Relaxed point defects in PbS2 (I4/mcm)

Each is one defect in a periodic cell, named by the atoms that it adds and removes. Nearby atoms may have rearranged, and its site needn't be the most stable one. Unless it was free, the lattice is the bulk crystal's, which may come from another functional.

One interstitial Cu atom (CuPb16S32, charge +3), loosely relaxed in r2SCAN:
49
Lattice="6.1527 6.1527 -7.552 6.1527 6.1527 7.552 6.1527 -6.1527 -7.552" pbc="T T T"
Pb 12.324 0.05 -13.228
S 9.976 0.94 -11.287
S 12.906 2.391 -11.335
Pb 9.21 -3.047 -9.382
Pb 15.345 3.115 -9.431
Pb 9.123 3.051 -8.707
S 16.167 5.454 -7.619
S 6.89 -2.29 -7.544
S 10.023 -0.71 -7.532
S 11.644 2.333 -7.488
S 13.024 3.867 -7.521
S 9.999 5.493 -7.466
S 8.473 0.648 -7.388
S 6.788 3.855 -7.424
Pb 6.008 0.034 -5.691
Pb 12.243 0.044 -5.672
Pb 12.31 6.129 -5.666
Pb 9.372 3.087 -5.449
Cu 3.081 -3.067 -3.776
S 5.3 -2.341 -3.769
S 8.505 -0.811 -3.798
S 3.752 0.571 -3.766
S 6.834 2.366 -3.815
S 13.111 2.362 -3.797
S 5.366 3.828 -3.756
S 8.526 5.513 -3.812
S 14.719 5.61 -3.781
S 9.982 6.978 -3.753
S 13.162 8.51 -3.779
S 9.945 0.669 -3.735
S 11.625 3.808 -3.74
Pb 9.041 3.053 -2.102
Pb 6.116 0.008 -1.884
Pb 12.419 6.109 -1.861
Pb 6.267 6.176 -1.876
S 8.461 0.662 -0.107
S 11.684 2.316 -0.121
S 6.824 3.835 -0.078
S 9.989 5.512 -0.145
S 5.435 2.312 -0.042
S 8.46 6.896 -0.016
S 11.572 8.472 -0.002
S 2.316 0.728 0.053
Pb 9.293 3.068 1.155
Pb 9.31 9.282 1.828
Pb 3.177 3.095 1.872
S 8.502 5.231 3.736
S 5.568 3.788 3.786
Pb 6.193 6.167 5.672

One interstitial Cu atom (CuPb16S32, charge -1), loosely relaxed in r2SCAN:
49
Lattice="6.1527 6.1527 -7.552 6.1527 6.1527 7.552 6.1527 -6.1527 -7.552" pbc="T T T"
S 13.195 1.856 -11.429
S 10.071 0.666 -11.345
Pb 15.144 2.944 -9.576
Pb 9.018 -2.978 -9.457
Pb 9.179 2.714 -9.384
S 6.959 3.713 -7.713
S 9.836 5.521 -7.669
S 11.547 2.349 -7.616
S 13.03 3.79 -7.613
S 16.086 5.336 -7.597
S 9.953 -0.822 -7.527
S 8.553 0.695 -7.466
S 6.867 -2.301 -7.408
Pb 15.305 3.191 -5.728
Pb 12.276 6.294 -5.67
Pb 9.044 -3.212 -5.609
Pb 9.387 2.974 -5.623
Pb 6.208 6.09 -5.647
Pb 5.994 0.073 -5.548
S 8.441 -0.702 -3.885
S 9.996 0.675 -3.839
S 3.555 1.015 -3.784
S 6.914 2.343 -3.797
S 13.034 2.404 -3.754
S 5.438 3.788 -3.77
S 14.641 5.474 -3.838
S 12.998 8.451 -3.805
S 5.313 -1.829 -3.727
S 11.528 3.794 -3.733
S 8.701 5.203 -3.746
S 10.087 6.736 -3.732
Cu 3.991 -0.813 -2.28
Pb 6.381 6.082 -2.034
Pb 6.573 0.177 -1.822
Pb 9.325 3.086 -1.813
Pb 12.234 6.228 -1.843
S 11.504 8.556 -0.17
S 2.222 0.842 -0.027
S 5.445 2.329 0.023
S 9.937 5.42 -0.045
S 8.516 6.919 -0.031
S 11.532 2.41 0.127
S 6.972 3.726 0.124
S 8.651 0.796 0.169
Pb 6.052 5.997 1.776
Pb 9.536 3.182 2.082
S 8.314 5.607 3.737
S 5.431 3.811 3.767
Pb 6.14 6.033 5.644

One interstitial Cu atom (CuPb16S32, atomic moments summing to 0.7 μB), relaxed in r2SCAN:
49
Lattice="6.1527 6.1527 -7.552 6.1527 6.1527 7.552 6.1527 -6.1527 -7.552" pbc="T T T"
S 10.011 0.695 -11.363
S 13.185 2.085 -11.346
Pb 9.069 -3.027 -9.455
Pb 15.244 2.988 -9.502
Pb 9.061 2.696 -9.368
S 9.885 5.474 -7.71
S 11.556 2.355 -7.572
S 6.933 3.743 -7.629
S 13.04 3.796 -7.552
S 6.877 -2.334 -7.45
S 9.957 -0.8 -7.517
S 16.121 5.361 -7.532
S 8.524 0.68 -7.422
Pb 12.205 -0.071 -5.726
Pb 15.346 3.158 -5.711
Pb 12.278 6.228 -5.677
Pb 9.151 -3.137 -5.642
Pb 6.061 0.039 -5.61
Pb 9.354 3.019 -5.633
Pb 6.157 6.133 -5.645
S 8.471 -0.717 -3.877
S 14.624 5.46 -3.861
S 5.307 -2.068 -3.842
S 9.982 0.705 -3.828
S 6.898 2.356 -3.816
S 13.01 2.366 -3.758
S 5.435 3.814 -3.766
S 12.981 8.458 -3.799
S 3.645 0.887 -3.749
S 11.558 3.827 -3.749
S 8.592 5.326 -3.745
S 10.052 6.793 -3.72
Cu 4.101 -0.952 -2.338
Pb 6.302 6.107 -1.946
Pb 12.239 6.173 -1.866
Pb 6.592 0.215 -1.823
Pb 9.283 3.14 -1.84
S 5.453 2.331 -0.05
S 9.949 5.424 -0.05
S 11.536 8.519 -0.08
S 2.279 0.802 -0.05
S 6.935 3.776 0.033
S 8.506 6.903 -0.035
S 8.62 0.768 0.143
S 11.532 2.39 0.085
Pb 9.406 3.143 1.993
S 5.416 3.817 3.78
S 8.333 5.543 3.754
Pb 6.155 6.089 5.663

One interstitial Cu atom (CuPb16S32, charge +2, atomic moments summing to 0.7 μB), loosely relaxed in r2SCAN:
49
Lattice="6.1527 6.1527 -7.552 6.1527 6.1527 7.552 6.1527 -6.1527 -7.552" pbc="T T T"
Pb 12.263 0.024 -13.196
S 9.933 0.703 -11.387
S 12.979 2.407 -11.294
Pb 9.129 -3.062 -9.448
Pb 8.958 2.667 -9.352
S 9.932 5.427 -7.731
S 6.889 3.768 -7.591
S 6.871 -2.328 -7.503
S 10.009 -0.763 -7.472
S 11.587 2.362 -7.484
S 13.043 3.823 -7.466
S 16.174 5.406 -7.485
S 8.508 0.646 -7.397
Pb 6.108 0.03 -5.686
Pb 12.238 0.106 -5.668
Pb 9.263 3.063 -5.654
Pb 15.4 3.144 -5.701
Pb 12.293 6.094 -5.661
S 5.369 -2.289 -3.918
S 14.61 5.406 -3.871
S 8.526 -0.715 -3.823
S 3.753 0.76 -3.762
S 9.97 0.751 -3.818
S 6.889 2.384 -3.824
S 13.02 2.364 -3.758
S 5.406 3.819 -3.76
S 11.55 3.82 -3.767
S 13 8.5 -3.796
S 8.486 5.426 -3.73
S 9.946 6.889 -3.701
Cu 4.222 -1.077 -2.356
Pb 12.318 0.016 -1.884
Pb 6.612 0.269 -1.856
Pb 9.267 3.201 -1.878
Pb 6.221 6.107 -1.893
Pb 12.231 6.102 -1.902
Pb 9.206 9.164 -1.907
S 2.325 0.752 -0.078
S 5.46 2.329 -0.087
S 9.956 5.437 -0.05
S 8.476 6.878 -0.05
S 11.558 2.369 0.028
S 6.894 3.811 -0.028
S 11.552 8.484 -0.04
S 8.569 0.711 0.133
Pb 3.173 3.038 1.861
Pb 9.236 3.037 1.904
S 5.38 3.794 3.808
S 8.453 5.427 3.777

One interstitial Cu atom (CuPb40S80, charge +1), relaxed in r2SCAN:
121
Lattice="0 0 15.1039 -12.3053 -6.1527 7.552 6.1527 -12.3053 7.552" pbc="T T T"
S 0.743 -3.816 3.768
S -0.707 -2.338 3.771
Pb 0.012 -6.151 5.674
Pb -2.952 -2.941 5.666
S -8.507 -6.875 7.383
S 0.73 -8.516 7.541
S -9.972 -5.405 7.499
S 2.331 -5.437 7.542
S -6.83 -3.804 7.548
S -0.729 -3.779 7.548
S 0.746 -2.325 7.532
S -0.729 -9.986 7.555
S -2.309 -6.922 7.572
S -3.701 -5.402 7.671
Pb 0.009 -12.308 9.432
Pb -3.124 -9.269 9.438
Pb 3.078 -9.239 9.444
Pb -0.004 -6.213 9.434
Pb -9.217 -9.269 9.456
Pb -6.112 -6.168 9.463
Pb -3.03 -3.011 9.473
S -0.731 -14.643 11.341
S -3.815 -13.048 11.34
S 2.379 -13.033 11.344
S -8.516 -11.576 11.312
S -2.347 -11.589 11.333
S 3.835 -11.56 11.316
S -5.431 -9.978 11.33
S 0.731 -9.979 11.336
S -6.885 -8.505 11.329
S -0.741 -8.524 11.337
S -9.952 -6.882 11.322
S -3.832 -6.896 11.334
S 2.321 -6.936 11.328
S -2.341 -5.458 11.333
S -8.482 -5.423 11.302
S -5.41 -3.814 11.311
S 0.695 -3.842 11.304
S -0.721 -2.337 11.348
Pb -3.087 -15.366 13.21
Pb -6.197 -12.321 13.217
Pb -0.007 -12.32 13.216
Pb -3.135 -9.285 13.219
Pb -9.231 -9.213 13.223
Pb 3.068 -9.248 13.216
Pb -0.144 -6.282 13.223
Pb -6.158 -6.157 13.226
Pb -12.229 -6.116 13.201
Pb -3.066 -3.089 13.22
S -6.885 -16.112 15.12
S -5.43 -14.638 15.106
S 0.772 -14.628 15.111
S -2.339 -13.051 15.101
S -8.501 -13.043 15.097
S 3.819 -13.01 15.102
S -3.812 -11.596 15.109
S 2.342 -11.561 15.11
S -6.898 -9.973 15.112
S -0.762 -9.993 15.114
S -5.426 -8.514 15.093
S 0.692 -8.518 15.09
S -8.489 -6.882 15.105
S -2.368 -6.91 15.096
S -9.946 -5.413 15.099
S -3.805 -5.422 15.093
S -6.883 -3.793 15.103
S -0.748 -3.838 15.119
S 0.742 -2.398 15.072
S 2.322 -5.527 15.22
Pb -6.139 -18.431 16.981
Pb -3.052 -15.398 16.986
Pb -6.147 -12.333 16.988
Pb 0.01 -12.312 16.991
Pb -9.265 -9.267 16.962
Pb -3.087 -9.305 16.998
Pb 3.068 -9.235 17.006
Pb -0.074 -6.201 17.032
Pb -6.118 -6.121 16.967
Pb -3.026 -3.059 16.974
S -6.944 -8.445 18.737
S -8.515 -5.371 18.838
S -5.407 -16.117 18.853
S -6.873 -14.656 18.879
S -0.725 -14.658 18.871
S -3.819 -13.044 18.884
S 2.352 -13.035 18.894
S -8.513 -11.631 18.85
S -2.367 -11.568 18.875
S 3.812 -11.567 18.872
S 0.734 -9.968 18.878
S -5.476 -9.911 18.948
S -0.751 -8.526 18.895
S -9.999 -6.85 18.85
S -3.768 -6.878 18.877
S 2.335 -6.898 18.896
S -2.318 -5.398 18.872
S -5.389 -3.766 18.857
Cu -8.112 -7.259 20.307
Pb -3.036 -15.392 20.753
Pb -6.133 -12.319 20.768
Pb 0.029 -12.311 20.771
Pb -9.472 -9.651 20.836
Pb -3.086 -9.259 20.783
Pb 3.069 -9.228 20.774
Pb -5.729 -5.906 20.843
S -5.41 -14.646 22.633
S 0.74 -14.641 22.635
S -2.336 -13.043 22.647
S 3.822 -13.044 22.648
S -6.866 -16.118 22.654
S -8.475 -13.085 22.674
S -3.809 -11.591 22.651
S 2.349 -11.589 22.659
S -6.873 -9.987 22.707
S -5.404 -8.526 22.696
Pb -6.154 -18.405 24.513
Pb -3.089 -15.318 24.512
Pb -6.165 -12.296 24.541
S -5.43 -16.097 26.43
S -6.908 -14.647 26.443
Pb -6.154 -18.441 28.317
